Relaxed structures: amorphous SiO2/HfO2 with an oxide layer of 75% Ba and 25% Al

Each slab has the added oxide between SiO2 below and HfO2 above. Learned potentials melted, quenched and relaxed it. DFT then relaxed only its middle, for up to 12 steps.

A slab (Al2Ba6Hf24O105Si24), relaxed in r2SCAN:
161
Lattice="10.5 0 0 0 10.5 0 0 0 29" pbc="T T F"
O 1.267 0.123 5.03
O 0.49 7.967 5.135
O 6.557 0.323 5.225
O 2.345 2.781 5.202
O 3.813 0.568 5.343
O 9.202 10.196 5.271
O 9.549 5.747 5.523
O 5.148 8.707 5.631
Si 0.176 9.542 5.603
Si 2.338 1.19 5.66
O 1.743 5.409 5.688
O 7.135 4.186 5.849
O 4.388 4.452 5.916
Si 0.481 6.482 5.921
O 7.004 6.656 5.944
Si 5.132 10.328 5.888
Si 2.765 4.144 6.058
Si 8.097 5.47 6.224
Si 7.849 10.387 6.156
Si 6.256 7.944 6.563
Si 5.749 4.013 6.739
O 7.51 8.94 6.827
O 1.971 1.234 7.244
O 0.181 9.492 7.217
O 5.652 2.505 7.293
O 7.8 0.941 7.417
O 5.297 0.058 7.513
O 0.517 6.892 7.495
O 2.685 3.723 7.628
O 8.501 5.274 7.8
O 5.387 7.601 7.893
Si 6.307 1.23 8.065
O 5.978 4.854 8.13
Si 0.326 8.301 8.285
Si 2.272 2.344 8.373
O 9.287 8.101 8.88
O 0.769 2.77 8.976
Si 7.568 5.067 9.134
O 3.312 1.946 9.542
Si 5.96 7.722 9.457
O 1.318 8.622 9.531
O 6.566 1.404 9.623
O 6.977 9.036 9.622
O 7.034 6.48 9.745
Si 10.153 3.435 9.946
O 9.223 4.784 9.887
Ba 4.123 5.008 10.066
O 6.976 3.869 10.187
Si 8.472 8.671 10.169
O 9.091 2.236 10.321
O 4.758 7.597 10.487
Si 7.472 2.377 10.553
O 9.716 9.633 10.753
O 10.446 6.955 10.876
Si 0.487 8.537 10.99
O 0.511 3.99 11.225
Si 3.599 1.79 11.268
Si 10.451 5.517 11.626
O 4.881 0.705 11.658
O 4.079 3.237 11.696
O 8.111 8.076 11.671
O 2.347 1.036 11.876
O 7.265 1.827 12.064
O 1.191 8.912 12.346
Ba 3.719 8.916 12.529
O 9.118 5.352 12.588
O 1.268 5.827 12.57
Si 6.117 0.863 12.721
Ba 0.084 1.161 12.836
O 6.734 9.84 13.016
Si 7.973 8.742 13.138
O 9.238 9.398 13.905
Si 8.664 6.015 13.986
O 7.672 7.329 13.985
O 5.613 1.446 14.109
Si 1.222 6.049 14.139
O 1.992 7.394 14.544
O 10.134 6.576 14.582
O 1.597 4.727 14.871
O 8.968 1.976 15.049
O 7.967 4.982 14.996
Hf 0.443 8.611 15.222
O 0.564 0.082 15.255
O 3.899 10.121 15.323
O 4.672 7.171 15.352
Ba 4.503 4.64 15.622
O 1.778 2.249 15.783
Hf 5.583 0.812 15.96
Al 3.756 8.445 16.086
Hf 9.128 0.36 16.187
O 7.241 10.252 16.157
Hf 8.31 3.447 16.301
Al 1.302 3.81 16.312
Hf 2.267 0.549 16.523
O 6.491 2.57 16.492
O 2.031 8.855 16.615
Ba 7.076 7.531 16.731
O 9.627 8.803 16.67
O 10.177 4.138 16.942
O 2.615 4.405 17.244
O 4.079 1.338 17.324
O 4.748 8.758 17.515
O 9.011 1.684 17.717
O 7.872 4.816 17.935
O 1.193 0.627 18.248
O 4.842 5.043 18.348
O 1.075 6.025 18.722
O 6.18 0.188 19.043
Hf 9.927 4.948 18.97
Hf 2.827 4.996 19.078
Ba 0.559 8.441 19.14
Hf 4.558 1.546 19.266
Hf 7.649 1.457 19.309
Hf 6.476 5.064 19.342
O 6.36 7.108 19.254
O 0.979 3.52 19.367
Hf 4.937 8.449 19.412
O 6.208 2.879 19.457
Hf 0.243 1.745 19.559
O 9.179 0.158 19.836
O 9.004 3.112 19.839
O 9.101 6.565 19.801
O 3.588 6.968 19.782
O 3.553 3.184 19.859
O 3.743 10.282 19.864
O 2.192 1.539 21.441
O 7.438 1.545 21.447
O 2.183 5.043 21.445
O 7.435 5.039 21.432
O 2.185 8.534 21.447
O 7.438 8.535 21.44
O 4.716 1.537 21.64
O 9.965 1.541 21.635
O 4.71 5.039 21.633
O 9.963 5.042 21.644
O 4.713 8.537 21.635
O 9.964 8.543 21.648
Hf 3.6 3.288 21.924
Hf 8.849 3.292 21.925
Hf 3.595 6.788 21.929
Hf 8.851 6.79 21.925
Hf 3.601 10.287 21.926
Hf 8.852 10.292 21.93
Hf 0.935 1.541 23.024
Hf 6.184 1.539 23.029
Hf 0.934 5.04 23.032
Hf 6.186 5.038 23.017
Hf 0.936 8.54 23.034
Hf 6.184 8.536 23.022
O 2.229 3.292 23.397
O 7.478 3.295 23.397
O 2.228 6.791 23.407
O 5.037 6.788 23.449
O 7.477 6.785 23.393
O 2.229 10.29 23.397
O 7.477 10.288 23.398
O 5.038 3.29 23.45
O 10.287 3.289 23.454
O 10.286 6.791 23.459
O 5.038 10.287 23.453
O 10.289 10.297 23.459

A slab (Al2Ba6Hf24O105Si24), relaxed in r2SCAN:
161
Lattice="10.5 0 0 0 10.5 0 0 0 30" pbc="T T F"
O 7.506 3.908 5.373
O 5.923 6.235 5.563
O 10.264 2.8 5.651
Si 6.281 4.722 6.135
Si 8.931 3.667 6.16
O 4.933 3.802 6.207
O 3.517 6.931 6.192
O 5.306 8.948 6.205
O 1.143 0.468 6.281
O 2.437 2.69 6.287
Si 5.055 7.336 6.429
O 4.754 1.205 6.499
O 9.44 5.187 6.469
Si 0.943 2.064 6.566
O 1.452 8.335 6.687
Si 3.985 2.627 6.836
O 1.377 5.684 7.012
Si 2.263 7.018 7.195
Si 4.836 10.209 7.164
Si 1.723 9.815 7.266
O 8.547 2.899 7.542
O 6.855 5.044 7.624
O 3.308 9.922 7.591
Si 10.419 5.594 7.691
O 5.298 7.05 8.016
O 0.447 2.175 8.136
O 3.798 2.827 8.44
O 10.167 6.987 8.467
O 5.816 10.239 8.469
Si 6.586 6.3 8.608
Si 9.658 3 8.721
O 7.691 7.498 8.673
O 1.031 9.946 8.688
O 2.628 7.058 8.776
O 10.247 4.505 8.873
Si 9.043 7.253 9.61
O 3.049 0.756 9.82
Si 3.881 2.119 9.894
Si 5.982 0.104 10.002
O 6.233 5.707 10.072
Si 1.846 10.225 10.095
O 8.994 2.985 10.204
O 7.571 0.15 10.286
O 5.392 1.594 10.307
Si 2.567 7.254 10.369
O 9.263 8.584 10.541
O 8.928 5.948 10.574
O 2.414 8.831 10.66
O 3.958 6.699 10.926
O 5.365 9.434 10.939
O 3.364 3.175 10.969
Si 9.199 4.365 11.164
O 1.445 6.449 11.179
O 1.018 0.443 11.254
Si 8.435 9.76 11.319
Si 5.313 5.997 11.362
O 0.229 4.284 11.685
O 9.212 0.373 12.172
O 5.093 4.67 12.245
O 8.145 4.295 12.345
Si 1.174 5.39 12.426
O 5.951 7.12 12.366
Si 5.826 8.789 12.373
O 7.452 9.08 12.419
Si 3.776 3.668 12.478
Si 0.27 0.409 12.688
O 2.58 4.686 12.928
Ba 7.035 2.193 13.072
O 4.246 2.506 13.435
O 0.522 9.518 13.486
O 0.568 1.681 13.606
Ba 8.472 6.529 13.624
O 4.961 9.268 13.584
O 0.486 6.081 13.672
Ba 3.338 0.597 15.04
O 8.524 2.097 14.975
Ba 4.319 7.058 14.966
Al 10.223 1.971 15.168
Hf 10.49 9.133 15.377
O 8.465 9.539 15.446
O 6.818 6.881 15.873
O 9.542 7.365 15.932
O 0.465 0.493 16.025
O 1.661 8.364 16.135
O 0.359 2.988 16.448
Al 8.001 8.112 16.377
O 4.286 9.039 16.443
O 5.175 4.367 16.622
Ba 0.659 5.557 16.613
Ba 7.566 0.924 17.114
O 2.991 2.148 17.238
Hf 6.439 5.6 17.512
Hf 2.914 8.54 17.687
Hf 1.064 1.616 17.778
O 2.761 6.557 17.893
O 7.62 8.749 17.95
Hf 4.275 3.395 18.243
O 8.256 5.237 18.168
O 2.003 10.285 18.318
O 9.705 0.936 18.499
O 5.734 2.06 18.534
O 5.528 7.256 18.49
O 2.428 4.253 19.041
Si 6.383 8.615 18.993
O 5.523 9.971 19.012
O 5.539 4.827 19.139
O 0.153 6.357 19.073
Hf 2.021 6.247 19.802
O 1.346 1.816 19.876
O 2.486 8.255 19.864
O 9.297 3.228 20.003
Hf 9.227 5.16 19.97
Hf 5.506 1.099 20.279
Hf 2.06 10.148 20.332
Hf 9.353 1.319 20.406
O 4.078 2.681 20.358
Hf 5.701 6.297 20.535
O 6.709 8.073 20.466
O 7.465 0.714 20.74
Hf 2.261 3.303 20.797
O 3.861 0.103 21.018
O 0.734 4.9 21
O 7.455 5.414 20.975
O 3.768 5.594 20.99
O 0.239 10.38 21.055
O 2.174 1.468 22.645
O 5.675 1.472 22.645
O 9.175 1.467 22.646
O 2.173 6.716 22.629
O 5.671 6.72 22.628
O 9.177 6.716 22.632
O 2.174 4.186 22.83
O 5.676 4.191 22.832
O 9.178 4.186 22.828
O 2.173 9.441 22.836
O 5.676 9.444 22.84
O 9.174 9.441 22.836
Hf 0.424 0.055 23.128
Hf 3.924 0.055 23.127
Hf 7.426 0.056 23.129
Hf 0.426 5.303 23.111
Hf 3.924 5.302 23.11
Hf 7.428 5.302 23.108
Hf 2.175 2.718 24.227
Hf 5.676 2.72 24.227
Hf 9.177 2.72 24.227
Hf 2.173 7.962 24.218
Hf 5.674 7.962 24.218
Hf 9.174 7.964 24.219
O 0.428 1.421 24.604
O 3.926 1.421 24.603
O 7.426 1.423 24.604
O 0.425 3.865 24.645
O 3.924 3.863 24.643
O 7.428 3.865 24.642
O 0.427 6.666 24.588
O 3.923 6.665 24.586
O 7.423 6.668 24.582
O 0.422 9.108 24.649
O 3.922 9.107 24.647
O 7.425 9.108 24.651

A slab (Al2Ba6Hf24O105Si24), relaxed in r2SCAN:
161
Lattice="10.5 0 0 0 10.5 0 0 0 29" pbc="T T F"
O 0.204 5.249 5.023
O 2.096 7.242 5.156
O 9.776 2.42 5.277
O 7.091 1.838 5.423
O 10 7.893 5.378
O 7.37 8.236 5.361
O 4.869 7.239 5.492
O 8.949 10.359 5.487
Si 0.604 6.722 5.643
Si 8.625 1.405 5.909
Si 10.411 3.842 5.86
O 4.255 3.054 6.028
Si 3.409 7.758 6.001
Si 8.78 8.806 5.96
O 3.461 9.398 6.025
Si 6.324 7.329 6.214
Si 5.748 2.313 6.311
O 1.421 3.504 6.442
O 7.015 5.874 6.403
O 5.224 0.851 6.832
O 9.135 4.276 6.772
Si 2.862 2.906 6.949
O 2.651 1.291 7.019
Si 3.783 0.12 7.056
O 6.499 3.457 7.183
Si 7.624 4.631 7.227
O 0.657 6.54 7.261
O 3.221 7.095 7.479
O 8.755 1.414 7.553
O 8.639 8.682 7.608
O 6.136 8.044 7.677
Si 1.826 6.92 8.302
O 3.176 3.6 8.408
O 3.758 9.966 8.517
Si 7.291 8.768 8.567
O 7.843 4.937 8.79
O 7.026 10.352 8.815
Si 8.159 0.987 8.985
O 1.656 8.353 9.163
O 1.84 5.699 9.379
O 7.426 2.309 9.591
Si 2.718 9.541 9.651
Si 2.836 4.403 9.786
O 9.3 0.425 9.984
Si 7.789 3.853 10.031
O 7.5 8.075 10.003
O 2.034 0.403 10.203
O 2.02 3.203 10.556
O 9.338 3.85 10.553
O 3.996 4.989 10.66
O 3.702 8.88 10.739
Si 1.893 1.71 11.182
O 6.841 3.955 11.354
O 5.367 0.561 11.451
O 0.287 1.742 11.498
Si 9.279 0.286 11.646
Si 7.445 8.424 11.628
Si 9.772 2.953 11.816
Si 4.721 9.619 11.787
O 7.851 9.978 11.854
Ba 0.324 7.378 12.121
O 5.841 8.436 12.05
O 8.599 1.828 12.182
Hf 6.29 2.118 12.305
O 8.289 7.327 12.402
O 10.314 9.889 12.473
O 2.633 1.552 12.555
Ba 5.201 5.7 12.633
O 10.306 3.966 12.913
O 3.744 9.825 13.022
O 4.76 3.04 13.112
Al 3.274 2.413 13.909
O 2.905 7.641 14.112
O 6.903 1.807 14.169
Si 0.525 4.125 14.394
O 0.9 5.711 14.407
Si 3.421 9.151 14.425
O 1.856 3.253 14.524
O 4.806 9.358 15.231
O 2.411 10.052 15.316
O 4.024 1.788 15.435
O 9.807 3.781 15.414
Al 2.009 6.746 15.36
Ba 10.285 10.406 15.435
O 5.446 4.351 15.474
Hf 5.942 2.394 15.724
O 8.04 9.006 15.828
Ba 9.061 6.681 16.015
O 5.872 6.855 16.09
O 0.85 7.801 16.094
O 3.296 5.895 16.253
Si 4.908 5.585 16.416
Hf 6.269 8.829 16.518
Hf 3.702 0.242 16.839
O 5.877 0.481 17.007
O 7.182 2.613 17.328
Hf 9.152 3.464 17.327
O 9.926 1.655 17.516
O 4.143 8.892 17.708
O 0.068 4.878 17.848
O 2.047 0.522 17.882
O 5.046 5.043 17.952
O 7.955 5.162 17.981
Ba 1.405 8.4 18.532
O 6.691 8.388 18.477
O 4.269 1.56 18.644
O 9.461 7.684 18.572
Hf 6.343 1.368 18.92
Ba 2.569 4.664 19.055
Hf 6.488 5.088 19.347
O 8.24 0.225 19.351
Hf 9.893 1.441 19.514
O 9.099 3.354 19.472
Hf 9.597 5.498 19.527
Hf 4.821 8.579 19.572
Hf 8.231 8.514 19.737
Hf 2.616 0.993 19.768
O 1.202 2.649 19.951
O 6.163 3.144 19.962
O 3.184 9.672 20.044
O 0.791 6.365 20.102
O 5.345 6.643 20.057
O 5.882 10.18 20.102
O 0.632 10.411 20.064
O 7.918 6.486 20.226
O 4.498 1.352 21.705
O 9.749 1.353 21.704
O 4.498 4.853 21.706
O 9.749 4.852 21.701
O 4.498 8.351 21.703
O 9.748 8.358 21.703
O 1.777 1.357 21.898
O 7.027 1.35 21.904
O 7.025 4.849 21.9
O 1.777 4.856 21.9
O 1.776 8.358 21.895
O 7.026 8.354 21.901
Hf 0.663 3.106 22.186
Hf 5.911 3.099 22.19
Hf 0.662 6.607 22.183
Hf 5.912 6.601 22.188
Hf 0.659 10.107 22.184
Hf 5.912 10.102 22.189
Hf 3.246 1.353 23.29
Hf 8.499 1.351 23.292
Hf 3.248 4.854 23.291
Hf 8.499 4.851 23.287
Hf 3.246 8.355 23.287
Hf 8.499 8.354 23.289
O 2.101 3.106 23.715
O 4.543 3.102 23.663
O 7.352 3.102 23.717
O 9.794 3.105 23.66
O 2.102 6.607 23.71
O 4.545 6.606 23.663
O 7.354 6.601 23.712
O 9.795 6.606 23.657
O 2.095 10.106 23.714
O 4.537 10.102 23.657
O 7.347 10.103 23.722
O 9.79 10.107 23.659

A slab (Al2Ba6Hf24O105Si24), relaxed in r2SCAN:
161
Lattice="10.5 0 0 0 10.5 0 0 0 29" pbc="T T F"
O 7.592 0.254 5.062
O 5.003 0.852 5.052
O 8.409 8.034 5.067
O 2.281 0.068 5.338
O 10.147 10.115 5.288
O 7.334 5.437 5.439
O 4.732 4.597 5.502
O 6.743 2.852 5.607
Si 8.635 9.6 5.589
Si 6.46 1.243 5.722
O 3.147 2.494 5.805
O 2.041 4.934 5.775
Si 3.574 0.929 5.85
O 9.927 5.965 5.872
Si 8.407 6.592 5.898
Si 6.264 4.363 6.057
Si 3.355 4.049 6.19
Si 0.918 10.482 6.236
Si 0.693 5.272 6.643
O 0.814 1.424 6.959
O 8.428 9.501 7.199
O 3.861 0.274 7.326
O 6.341 0.931 7.315
O 0.218 3.897 7.308
O 7.872 6.981 7.39
O 0.94 9.397 7.44
O 5.873 8.886 7.506
O 6.105 4.55 7.689
O 3.555 4.084 7.816
O 1.153 6.205 7.871
Si 7.405 8.448 7.894
Si 0.314 2.493 8.049
Si 5.293 10.36 7.967
O 9.287 2.164 8.442
O 3.478 7.679 8.389
Si 1.999 7.39 8.473
Si 4.897 4.13 8.729
Si 0.739 9.622 9.077
O 1.278 2.51 9.322
O 5.481 2.782 9.409
O 0.926 8.047 9.521
O 7.628 8.548 9.48
O 9.832 10.278 9.46
O 5.276 0.174 9.553
O 1.98 10.387 9.738
Si 9.088 1.2 9.758
O 4.371 5.044 9.986
O 7.551 1.228 10.101
Si 5.932 1.477 10.313
O 6.34 6.459 10.368
Si 7.299 7.71 10.836
Si 0.903 2.596 10.921
O 9.886 1.885 11.01
Si 5.021 5.94 11.187
Si 2.274 0.006 11.343
O 0.732 4.074 11.399
Ba 7.93 4.255 11.362
O 8.556 6.99 11.487
O 1.978 1.589 11.692
O 4.132 7.256 11.68
O 6.292 8.673 11.744
O 3.754 9.942 11.669
O 5.739 1.799 11.845
Ba 0.603 6.531 11.87
O 1.18 9.555 12.064
Si 4.711 8.732 12.209
O 5.505 5.127 12.484
O 9.932 8.538 13.647
Si 1.004 9.123 13.671
O 4.721 8.892 13.813
O 8.125 3.854 13.867
O 1.869 7.78 13.866
O 0.218 4.815 14.104
Ba 5.752 2.522 14.241
O 8.59 6.337 14.482
Si 9.196 4.792 14.63
O 1.216 10.372 14.591
Ba 5.857 6.536 14.755
Si 9.104 7.852 14.844
O 7.727 8.611 15.143
Ba 0.508 2.046 15.196
Al 4.668 9.774 15.359
O 6.151 0.23 15.49
Ba 1.798 6.178 15.678
O 3.698 0.629 16.005
Al 7.626 10.091 16.067
O 9.301 4.369 16.192
O 4.431 4.598 16.195
O 10.01 7.81 16.179
O 8.905 0.773 16.277
O 4.511 8.312 16.397
O 2.573 2.731 17.831
O 7.715 9.455 17.791
Hf 3.662 0.924 17.928
O 10.479 2.586 17.912
O 0.253 6.073 17.939
Hf 4.007 4.234 18.032
O 8.12 6.191 18.014
O 2.489 9.637 18.03
O 7.95 2.802 18.086
O 3.077 6.223 18.104
Hf 9.508 7.816 18.143
Hf 9.201 1.022 18.249
Hf 9.383 4.413 18.167
O 10.232 9.734 18.209
Hf 3.922 8.18 18.285
O 5.076 2.354 18.438
O 4.99 10.061 18.728
O 5.649 4.698 19.158
O 5.619 7.676 19.276
Hf 1.345 2.664 19.543
Hf 6.675 2.857 19.521
Hf 1.54 6.117 19.544
Hf 6.718 9.502 19.504
Hf 6.921 6.19 19.589
Hf 1.228 9.725 19.602
O 0.273 4.396 19.75
O 0.319 7.831 19.712
O 7.68 0.886 19.851
O 0.123 1.01 19.878
O 2.708 0.965 19.936
O 2.82 4.365 19.973
O 8.055 4.441 20.041
O 8.096 7.957 20.003
O 2.795 7.952 20.056
O 1.615 2.674 21.661
O 6.864 2.677 21.672
O 1.613 6.178 21.665
O 6.86 6.18 21.677
O 1.611 9.669 21.661
O 6.859 9.673 21.674
O 4.144 2.673 21.862
O 9.391 2.675 21.866
O 4.143 6.173 21.859
O 9.389 6.175 21.866
O 4.14 9.671 21.867
O 9.387 9.671 21.87
Hf 3.031 0.922 22.144
Hf 3.029 4.423 22.143
Hf 3.026 7.921 22.146
Hf 8.279 0.923 22.155
Hf 8.277 4.424 22.158
Hf 8.273 7.923 22.16
Hf 0.369 2.671 23.249
Hf 5.614 2.672 23.255
Hf 0.364 6.172 23.251
Hf 5.608 6.172 23.259
Hf 0.367 9.669 23.25
Hf 5.612 9.671 23.259
O 1.662 0.919 23.614
O 6.909 0.925 23.627
O 1.662 4.418 23.618
O 6.909 4.42 23.633
O 1.662 7.925 23.625
O 6.909 7.927 23.638
O 4.467 0.924 23.678
O 9.722 0.923 23.678
O 4.465 4.425 23.675
O 9.721 4.425 23.68
O 4.465 7.919 23.678
O 9.72 7.92 23.682

A slab (Al2Ba6Hf24O105Si24), relaxed in r2SCAN:
161
Lattice="10.5 0 0 0 10.5 0 0 0 30" pbc="T T F"
O 1.678 7.81 5.456
O 2.26 10.498 5.689
O 1.025 2.388 5.898
O 9.948 6.637 5.921
O 1.518 5.007 5.954
O 4.038 8.484 6.108
O 7.526 5.428 6.227
Si 1.042 6.544 6.237
Si 2.509 8.99 6.214
Si 2.102 1.363 6.564
O 3.497 2.172 6.554
O 5.747 3.474 6.628
O 9.637 4.157 6.647
O 5.216 6.1 6.588
O 5.687 0.768 6.714
Si 0.705 3.779 6.673
Si 9.001 5.64 6.775
Si 6.244 4.941 7.074
Si 4.938 7.596 7.116
Si 4.978 2.168 7.168
O 6.199 8.6 7.388
O 1.365 6.654 7.836
O 2.074 9.091 7.766
Si 6.011 10.142 7.855
O 1.629 1.094 8.112
O 0.963 3.523 8.275
O 8.922 6.267 8.267
O 7.383 0.137 8.523
O 4.189 7.248 8.485
O 9.574 1.588 8.572
O 6.573 4.87 8.681
O 4.911 2.234 8.811
Si 1.471 7.997 8.762
Si 0.591 2.062 8.916
O 4.709 10.22 8.881
O 10.448 8.305 9.189
Si 8.236 1.189 9.391
Si 9.178 7.315 9.473
O 7.376 2.528 9.574
Si 4.555 1.013 9.844
O 7.739 8.046 9.775
Si 6.806 3.963 10.027
Si 3.913 7.298 10.066
O 2.408 7.941 10.098
O 3.058 0.868 10.37
O 0.773 2.128 10.51
O 3.725 5.846 10.707
O 8.67 0.575 10.846
O 5.183 8.058 10.789
O 9.53 6.575 10.879
O 5.507 4.031 10.978
O 8.059 4.453 10.957
O 5.542 1.136 11.103
O 2.963 3.332 11.148
Si 6.78 8.002 11.096
Si 2.221 1.898 11.27
Si 4.039 4.492 11.537
Si 8.459 5.774 11.834
O 7.073 6.645 11.937
O 7.285 9.179 12.088
Si 8.182 0.003 12.296
O 1.873 1.282 12.67
Si 5.608 1.204 12.758
Ba 9.845 2.908 12.897
O 7.235 1.097 13.008
O 3.78 4.782 13.097
O 9.132 5.379 13.199
O 9.469 10.397 13.283
O 4.709 10.481 13.272
O 5.239 2.592 13.433
Hf 2.855 0.042 14.14
O 2.534 8.616 14.163
Al 4.051 3.502 14.334
Ba 0.936 6.37 14.261
Si 9.856 0.259 14.88
O 2.909 2.261 14.883
O 0.58 3.902 14.92
Ba 4.967 7.911 14.968
O 0.981 0.386 15.072
O 9.416 1.761 15.248
O 4.537 4.475 15.694
O 9.383 9.557 15.814
O 3.75 10.3 15.917
Hf 1.211 2.41 15.96
O 6.541 9.698 16.068
Ba 7.766 3.721 16.509
O 0.269 6.91 16.6
Ba 1.627 9.055 17.247
Hf 8.057 9.157 17.239
Hf 5.105 0.137 17.314
O 5.275 2.13 17.397
O 2.339 3.187 17.434
O 8.273 7.194 17.408
O 4.715 8.028 17.496
Hf 4.249 3.921 17.564
Si 9.741 6.474 17.748
O 0.726 1.234 17.797
O 9.628 4.877 18.037
O 5.95 4.98 18.151
O 8.255 2.25 18.391
O 6.796 10.139 18.527
O 3.425 0.253 18.64
O 3.417 5.595 18.643
O 9.675 9.695 18.673
Hf 5.044 6.649 18.907
Hf 9.617 1.294 19.215
Hf 2.151 1.94 19.192
O 10.277 6.929 19.253
O 3.609 3.244 19.744
O 0.33 2.85 19.845
O 1.697 8.636 19.993
Hf 10.289 4.849 20.115
O 5.024 8.38 20.166
Ba 6.501 3.191 20.274
Hf 10.11 8.641 20.375
Hf 6.708 9.543 20.44
Hf 3.353 9.648 20.387
Al 3.282 4.85 20.502
O 8.19 8.229 20.479
O 1.815 0.677 20.739
O 5.125 0.417 20.845
O 8.493 0.524 20.76
O 8.594 5.284 20.834
O 1.628 5.447 20.804
O 4.86 5.648 20.785
O 3.309 9.667 22.442
O 6.806 9.67 22.442
O 10.309 9.673 22.44
O 3.307 4.417 22.453
O 6.81 4.417 22.454
O 10.31 4.419 22.456
O 3.308 1.694 22.637
O 6.809 1.694 22.64
O 10.309 1.698 22.638
O 3.309 6.941 22.648
O 6.81 6.942 22.646
O 10.309 6.944 22.636
Hf 1.558 0.579 22.924
Hf 5.057 0.578 22.922
Hf 8.559 0.581 22.923
Hf 1.558 5.827 22.937
Hf 5.059 5.827 22.938
Hf 8.559 5.827 22.938
Hf 3.309 3.16 24.032
Hf 6.809 3.159 24.034
Hf 10.309 3.16 24.036
Hf 3.309 8.416 24.029
Hf 6.81 8.416 24.029
Hf 10.309 8.415 24.023
O 1.56 4.453 24.409
O 5.057 4.453 24.407
O 8.558 4.453 24.41
O 1.558 9.706 24.395
O 5.057 9.707 24.396
O 8.555 9.706 24.392
O 1.558 2.01 24.455
O 5.057 2.011 24.453
O 8.559 2.011 24.456
O 1.554 7.266 24.458
O 5.059 7.266 24.461
O 8.562 7.267 24.458

A slab (Al2Ba6Hf24O105Si24), relaxed in r2SCAN:
161
Lattice="10.5 0 0 0 10.5 0 0 0 29" pbc="T T F"
O 5.72 2.302 5.126
O 0.426 2.668 5.061
O 3.056 2.138 5.184
O 8.345 2.953 5.214
O 6.562 4.777 5.692
Si 6.883 3.196 5.822
Si 9.728 3.36 5.922
Si 4.426 1.811 5.974
Si 1.737 2.535 6.017
O 10.031 4.957 6.047
O 4.343 6.039 6.016
O 3.531 8.483 6.095
O 1.696 6.511 6.195
O 4.562 0.267 6.351
Si 3.181 6.99 6.596
Si 5.746 5.693 6.741
O 1.871 3.975 6.786
Si 0.891 5.282 6.887
O 1.403 1.349 7.093
O 6.633 6.939 7.229
Si 4.098 9.515 7.217
O 4.299 2.592 7.398
O 6.863 2.815 7.416
O 9.836 2.84 7.476
O 9.449 0.381 7.951
Si 0.095 1.511 8.049
O 5.412 4.876 8.102
O 5.341 8.984 8.107
Si 5.512 3.273 8.216
O 3.284 7.019 8.231
O 7.892 8.933 8.278
O 0.522 5.616 8.425
Si 6.588 8.017 8.433
O 2.936 9.624 8.369
Si 8.543 10.172 9.109
Si 2.671 8.233 9.173
O 0.59 1.695 9.564
O 1.157 7.814 9.567
O 7.427 0.505 9.809
O 5.43 2.932 9.766
Si 0.809 6.247 9.887
O 6.271 7.332 9.863
O 9.64 9.694 10.287
O 3.461 8.57 10.525
O 9.979 5.893 10.777
Ba 5.294 0.39 10.894
O 2.055 5.749 10.875
Si 0.624 2.002 11.119
Si 5.739 3.448 11.33
O 6.031 5.07 11.322
Si 6.1 6.685 11.349
O 0.552 3.562 11.359
O 7.081 2.599 11.664
O 1.888 1.269 11.781
Si 9.713 10.118 11.827
O 9.737 1.359 11.911
Si 10.187 4.801 11.978
O 4.766 7.235 12.131
Si 3.527 8.27 12.113
O 4.601 2.801 12.208
O 7.343 7.246 12.213
Si 2.138 5.902 12.541
O 0.602 9.708 12.569
O 8.967 4.138 12.736
O 8.519 9.634 12.721
O 3.318 9.773 12.749
Al 8.358 2.474 12.767
O 2.271 7.51 12.773
Si 1.905 0.132 12.991
O 0.649 5.491 13.091
O 5.976 9.432 13.098
Si 7.335 8.598 13.215
O 3.251 5.189 13.392
O 1.926 0.74 14.431
O 8.01 2.195 14.415
Ba 4.537 1.615 14.528
O 7.754 7.989 14.627
Ba 7.558 5.248 14.848
Si 3.604 5.055 15.061
O 3.27 3.502 15.312
O 5.106 5.614 15.27
Ba 0.756 3.26 15.516
Ba 10.34 8.284 15.509
Al 7.89 1.148 15.836
Ba 5.364 8.303 15.751
O 2.507 5.907 15.917
O 9.382 0.264 16.029
O 6.272 0.454 16.012
O 9.615 5.714 15.994
O 7.91 1.921 17.484
O 7.229 7.219 17.564
O 0.865 1.734 17.731
O 4.151 1.708 17.757
O 0.775 4.426 17.825
O 7.681 4.633 17.838
O 0.767 6.996 17.753
O 4.284 7.025 17.798
O 0.815 9.688 17.803
O 4.209 9.715 17.77
O 4.263 4.522 17.92
Hf 9.593 5.688 17.96
Hf 2.517 5.814 18.04
O 7.736 9.893 18.035
Hf 5.933 0.515 18.076
Hf 9.58 0.47 18.085
Hf 2.505 0.535 18.251
Hf 5.925 5.795 18.288
Hf 4.24 3.113 19.333
Hf 7.796 3.157 19.269
O 9.36 7.231 19.318
Hf 0.701 8.321 19.333
Hf 7.646 8.347 19.302
O 6.073 2.002 19.421
Hf 0.76 3.098 19.377
Hf 4.215 8.353 19.375
O 9.493 1.96 19.501
O 2.481 7.218 19.562
O 2.499 1.934 19.683
O 2.473 4.476 19.763
O 6.012 4.451 19.839
O 9.519 4.462 19.753
O 5.941 7.17 19.767
O 2.502 9.736 19.802
O 5.886 9.733 19.761
O 9.581 9.711 19.782
O 0.737 3.319 21.471
O 4.239 3.319 21.468
O 7.747 3.317 21.471
O 0.737 8.57 21.46
O 4.238 8.571 21.461
O 7.742 8.566 21.463
O 0.737 0.597 21.655
O 4.241 0.597 21.657
O 7.74 0.594 21.652
O 0.735 5.844 21.663
O 4.237 5.843 21.664
O 7.739 5.843 21.664
Hf 2.487 9.983 21.941
Hf 5.989 9.98 21.945
Hf 9.488 9.977 21.941
Hf 2.485 4.73 21.954
Hf 5.988 4.731 21.955
Hf 9.487 4.726 21.958
Hf 4.24 2.066 23.05
Hf 0.736 7.318 23.047
Hf 4.235 7.319 23.047
Hf 7.738 7.316 23.05
Hf 0.737 2.062 23.051
Hf 7.741 2.059 23.05
O 2.489 3.357 23.425
O 5.987 3.357 23.425
O 9.489 3.354 23.433
O 2.484 8.61 23.413
O 5.984 8.611 23.419
O 9.488 8.609 23.419
O 2.488 0.915 23.47
O 5.992 0.915 23.473
O 9.486 0.91 23.471
O 2.485 6.169 23.478
O 5.987 6.171 23.477
O 9.485 6.167 23.48
